Relaxed structures: F-43m BAs(111)B on R-3m RbTmO2(0001)

4 cells of BAs(111)B on 4 of RbTmO2(0001), with [1-10] along [1-210]; the film is strained by +0.7% and +0.7% in the plane and +0.0% along its normal. The learned potential PET-MAD placed the film on the substrate, for up to three pairs of terminations. DFT then relaxed up to 6 Å on each side of the interface, with the rest of the substrate held and the rest of the film rigid, and the same atoms of each slab alone.

The interface (32 As, 32 B, 24 O, 12 Rb and 12 Tm atoms), relaxed in r2SCAN+rVV10:
112
Lattice="-6.8065 0 0 3.4033 -5.8946 0 0 0 57.6" pbc="T T F"
Rb -1.828 -3.022 6.822
Rb -3.53 -0.075 6.822
O -0.064 -3.964 8.67
O -1.765 -1.016 8.67
O -3.363 -3.903 8.775
O -5.065 -0.956 8.775
Tm 1.707 -4.907 9.781
Tm 0.005 -1.96 9.781
Tm -1.715 -4.917 9.929
Tm -3.417 -1.97 9.929
O 1.664 -2.966 11.021
O -0.038 -0.019 11.021
O 0.022 -5.878 11.073
O -1.68 -2.93 11.073
Rb -3.403 -3.93 13.125
Rb 0 -3.93 13.125
Rb -5.105 -0.982 13.125
Rb -1.702 -0.982 13.125
O -1.702 -4.912 15.232
O 1.702 -4.912 15.232
O -3.403 -1.965 15.232
O 0 -1.965 15.232
Tm -1.702 -2.947 16.355
Tm 1.702 -2.947 16.355
Tm -3.403 0 16.355
Tm 0 0 16.355
O -3.403 -3.93 17.479
O 0 -3.93 17.479
O -5.105 -0.982 17.479
O -1.702 -0.982 17.479
Rb -1.702 -4.912 19.585
Rb 1.702 -4.912 19.585
Rb -3.403 -1.965 19.585
Rb 0 -1.965 19.585
O -1.725 -2.96 21.643
O -3.422 -0.011 21.635
O -3.376 -5.874 21.687
O -5.074 -2.933 21.687
Tm 0.008 -3.928 22.757
Tm -1.696 -0.976 22.757
Tm -3.413 -3.935 22.892
Tm -5.111 -0.986 22.873
O 1.652 -4.941 23.831
O -0.035 -1.985 23.81
O -1.646 -4.881 23.91
O -3.349 -1.932 23.91
Rb 0.046 -5.868 25.916
Rb -1.535 -2.852 25.861
As -3.107 -3.768 28.954
As 0.2 -3.763 28.966
As -1.45 -0.9 28.966
B -1.443 -2.797 29.945
B 1.046 -5.298 30.174
B 2.841 -5.297 30.175
B 1.946 -3.745 30.179
As -1.451 -2.806 31.998
As -3.208 -5.726 32.061
As 0.297 -5.726 32.063
As -4.858 -2.868 32.062
B -1.454 -4.764 32.703
B -3.148 -1.83 32.704
B 0.243 -1.828 32.705
B 1.95 -4.774 32.874
As -1.453 -4.773 34.826
As 1.95 -4.773 34.826
As -3.155 -1.826 34.826
As 0.248 -1.826 34.826
B -3.155 -3.791 35.512
B 0.248 -3.791 35.512
B -4.857 -0.843 35.512
B -1.454 -0.843 35.512
As -3.155 -3.791 37.585
As 0.248 -3.791 37.585
As -4.857 -0.843 37.585
As -1.453 -0.843 37.585
B -3.155 -5.755 38.271
B 0.248 -5.755 38.271
B -4.857 -2.808 38.271
B -1.454 -2.808 38.271
As -3.155 -5.755 40.344
As 0.248 -5.755 40.344
As -4.857 -2.808 40.344
As -1.453 -2.808 40.344
B -1.454 -4.773 41.03
B 1.95 -4.773 41.03
B -3.155 -1.826 41.03
B 0.248 -1.826 41.03
As -1.453 -4.773 43.103
As 1.95 -4.773 43.103
As -3.155 -1.826 43.103
As 0.248 -1.826 43.103
B -3.155 -3.791 43.789
B 0.248 -3.791 43.789
B -4.857 -0.843 43.789
B -1.454 -0.843 43.789
As 0.246 -3.786 45.826
As -3.154 -3.807 45.868
As -4.876 -0.828 45.867
As -1.435 -0.827 45.866
B 0.246 -5.761 46.464
B -4.851 -2.801 46.463
B -1.462 -2.798 46.463
B -3.155 -5.751 46.709
As 0.248 -5.738 48.531
As -4.869 -2.807 48.533
As -1.448 -2.803 48.533
B -3.16 -1.821 48.836
As -3.155 -5.748 49.036
B -1.296 -4.673 49.372
B 1.789 -4.675 49.375
B 0.245 -2.002 49.374
As 0.249 -3.781 50.819

The strained slab of F-43m BAs(111)B alone (32 As and 32 B atoms), relaxed in r2SCAN+rVV10:
64
Lattice="-6.8065 0 0 3.4033 -5.8946 0 0 0 35.84" pbc="T T F"
As -3.12 -3.778 6.916
As 0.233 -3.774 6.919
As -1.441 -0.869 6.916
B -1.458 -2.798 7.919
B 1.076 -5.287 8.201
B 2.852 -5.286 8.194
B 1.963 -3.749 8.201
As -1.448 -2.804 9.987
As -3.197 -5.724 10.075
As 0.306 -5.723 10.077
As -4.85 -2.864 10.077
B -1.445 -4.76 10.709
B -3.137 -1.829 10.71
B 0.247 -1.829 10.709
B 1.96 -4.771 10.884
As -1.446 -4.77 12.833
As 1.957 -4.77 12.833
As -3.148 -1.823 12.833
As 0.256 -1.823 12.833
B -3.148 -3.788 13.519
B 0.255 -3.788 13.519
B -4.85 -0.841 13.519
B -1.447 -0.841 13.519
As -3.148 -3.788 15.592
As 0.255 -3.788 15.592
As -4.849 -0.84 15.592
As -1.446 -0.84 15.592
B -3.148 -5.753 16.278
B 0.255 -5.753 16.278
B -4.85 -2.805 16.278
B -1.447 -2.805 16.278
As -3.148 -5.753 18.351
As 0.256 -5.753 18.351
As -4.849 -2.805 18.351
As -1.446 -2.805 18.351
B -1.447 -4.77 19.037
B 1.957 -4.77 19.037
B -3.148 -1.823 19.037
B 0.255 -1.823 19.037
As -1.446 -4.77 21.11
As 1.957 -4.77 21.11
As -3.148 -1.823 21.11
As 0.256 -1.823 21.11
B -3.148 -3.788 21.796
B 0.255 -3.788 21.796
B -4.85 -0.841 21.796
B -1.447 -0.841 21.796
As 0.253 -3.783 23.833
As -3.147 -3.804 23.874
As -4.869 -0.826 23.874
As -1.428 -0.824 23.873
B 0.254 -5.758 24.471
B -4.844 -2.798 24.47
B -1.454 -2.796 24.47
B -3.148 -5.748 24.715
As 0.255 -5.735 26.538
As -4.862 -2.804 26.54
As -1.441 -2.8 26.54
B -3.153 -1.818 26.843
As -3.148 -5.745 27.043
B -1.289 -4.67 27.379
B 1.796 -4.672 27.381
B 0.252 -1.999 27.38
As 0.256 -3.779 28.825

The interface (32 As, 32 B, 24 O, 12 Rb and 12 Tm atoms), relaxed in r2SCAN+rVV10:
112
Lattice="-6.8065 0 0 3.4033 -5.8946 0 0 0 56" pbc="T T F"
Rb -1.828 -3.022 7.013
Rb -3.53 -0.075 7.013
O -0.064 -3.964 8.861
O -1.765 -1.016 8.861
O -3.363 -3.903 8.966
O -5.065 -0.956 8.966
Tm 1.707 -4.907 9.972
Tm 0.005 -1.96 9.972
Tm -1.715 -4.917 10.12
Tm -3.417 -1.97 10.12
O 1.664 -2.966 11.211
O -0.038 -0.019 11.211
O 0.022 -5.878 11.264
O -1.68 -2.93 11.264
Rb -3.403 -3.93 13.316
Rb 0 -3.93 13.316
Rb -5.105 -0.982 13.316
Rb -1.702 -0.982 13.316
O -1.702 -4.912 15.423
O 1.702 -4.912 15.423
O -3.403 -1.965 15.423
O 0 -1.965 15.423
Tm -1.702 -2.947 16.546
Tm 1.702 -2.947 16.546
Tm -3.403 0 16.546
Tm 0 0 16.546
O -3.403 -3.93 17.669
O 0 -3.93 17.669
O -5.105 -0.982 17.669
O -1.702 -0.982 17.669
Rb -1.702 -4.912 19.776
Rb 1.702 -4.912 19.776
Rb -3.403 -1.965 19.776
Rb 0 -1.965 19.776
O -1.723 -2.966 21.839
O -3.424 -0.018 21.837
O -3.371 -5.882 21.888
O -5.073 -2.936 21.888
Tm 0.01 -3.932 22.946
Tm -1.691 -0.983 22.946
Tm -3.412 -3.942 23.078
Tm -5.114 -0.995 23.074
O 1.658 -4.945 24.031
O -0.042 -1.996 24.029
O -1.643 -4.886 24.124
O -3.343 -1.938 24.125
Rb 0.111 -5.85 26.031
Rb -1.573 -2.888 26.031
B -5.052 -2.99 28.691
As -1.652 -1.026 29.224
As -3.354 -3.976 29.394
As 0.05 -3.974 29.405
As -5.057 -1.028 29.394
B -1.655 -2.9 30.09
B -3.276 -0.093 30.09
B -0.029 -0.09 30.083
B -5.053 -2.991 30.389
As -1.652 -2.99 32.185
As -6.759 -0.047 32.181
As -3.351 -0.048 32.185
As -5.055 -2.993 32.345
B -1.652 -4.958 32.883
B 1.752 -4.98 32.912
B -3.334 -2 32.914
B 0.03 -1.999 32.912
As -1.651 -4.958 34.976
As 1.752 -4.958 34.976
As -3.353 -2.011 34.976
As 0.051 -2.011 34.976
B -3.353 -3.976 35.663
B 0.05 -3.976 35.663
B -5.055 -1.028 35.663
B -1.651 -1.028 35.663
As -3.353 -3.975 37.735
As 0.051 -3.975 37.735
As -5.054 -1.028 37.735
As -1.651 -1.028 37.735
B -5.055 -2.993 38.422
B -1.651 -2.993 38.422
B -6.756 -0.046 38.422
B -3.353 -0.046 38.422
As -5.054 -2.993 40.494
As -1.651 -2.993 40.494
As -6.756 -0.046 40.494
As -3.353 -0.046 40.494
B -1.651 -4.958 41.18
B 1.752 -4.958 41.18
B -3.353 -2.011 41.18
B 0.05 -2.011 41.18
As -1.651 -4.958 43.253
As 1.752 -4.958 43.253
As -3.353 -2.011 43.253
As 0.051 -2.011 43.253
B -3.353 -3.976 43.939
B 0.05 -3.976 43.939
B -5.055 -1.028 43.939
B -1.651 -1.028 43.939
As -3.357 -3.972 45.998
As 0.055 -3.974 45.999
As -5.054 -1.024 46.01
As -1.652 -1.019 45.998
B -1.651 -2.989 46.642
B -5.055 -2.996 46.699
B -6.764 -0.038 46.699
B -3.346 -0.039 46.698
As 0.152 -5.873 48.85
As 3.335 -5.866 48.85
As 1.746 -3.111 48.85
As -1.656 -2.985 48.786
B -1.659 -5.034 48.983
B -3.43 -1.964 48.983
B 0.113 -1.96 48.981

The strained slab of F-43m BAs(111)B alone (32 As and 32 B atoms), relaxed in r2SCAN+rVV10:
64
Lattice="-6.8065 0 0 3.4033 -5.8946 0 0 0 33.6" pbc="T T F"
B -5.048 -2.999 6.662
As -1.645 -1.034 7.137
As -3.375 -3.964 7.392
As 0.086 -3.964 7.391
As -5.048 -1.067 7.391
B -1.645 -2.897 8.025
B -3.259 -0.102 8.025
B -0.031 -0.101 8.025
B -5.049 -2.998 8.381
As -1.645 -2.997 10.133
As -6.751 -0.052 10.133
As -3.346 -0.052 10.133
As -5.048 -2.998 10.326
B -1.645 -4.963 10.837
B 1.758 -4.989 10.87
B -3.325 -2.003 10.87
B 0.034 -2.003 10.87
As -1.646 -4.963 12.934
As 1.758 -4.963 12.934
As -3.347 -2.016 12.934
As 0.056 -2.016 12.934
B -3.348 -3.981 13.62
B 0.056 -3.981 13.62
B -5.049 -1.034 13.62
B -1.646 -1.034 13.62
As -3.347 -3.981 15.693
As 0.056 -3.981 15.693
As -5.049 -1.033 15.693
As -1.646 -1.033 15.693
B -5.049 -2.998 16.379
B -1.646 -2.998 16.379
B -6.751 -0.051 16.379
B -3.348 -0.051 16.379
As -5.049 -2.998 18.451
As -1.646 -2.998 18.451
As -6.75 -0.051 18.451
As -3.347 -0.051 18.451
B -1.646 -4.963 19.138
B 1.757 -4.963 19.138
B -3.347 -2.016 19.138
B 0.056 -2.016 19.138
As -1.646 -4.963 21.21
As 1.758 -4.963 21.21
As -3.347 -2.016 21.21
As 0.056 -2.016 21.21
B -3.348 -3.981 21.897
B 0.056 -3.981 21.897
B -5.049 -1.034 21.897
B -1.646 -1.034 21.897
As -3.352 -3.978 23.956
As 0.06 -3.979 23.956
As -5.049 -1.029 23.968
As -1.646 -1.024 23.956
B -1.646 -2.994 24.599
B -5.05 -3.001 24.656
B -6.758 -0.043 24.656
B -3.341 -0.044 24.656
As -1.651 -2.99 26.743
As 0.158 -5.878 26.807
As 3.34 -5.871 26.807
As 1.751 -3.117 26.807
B -1.653 -5.039 26.94
B -3.425 -1.969 26.94
B 0.119 -1.965 26.939
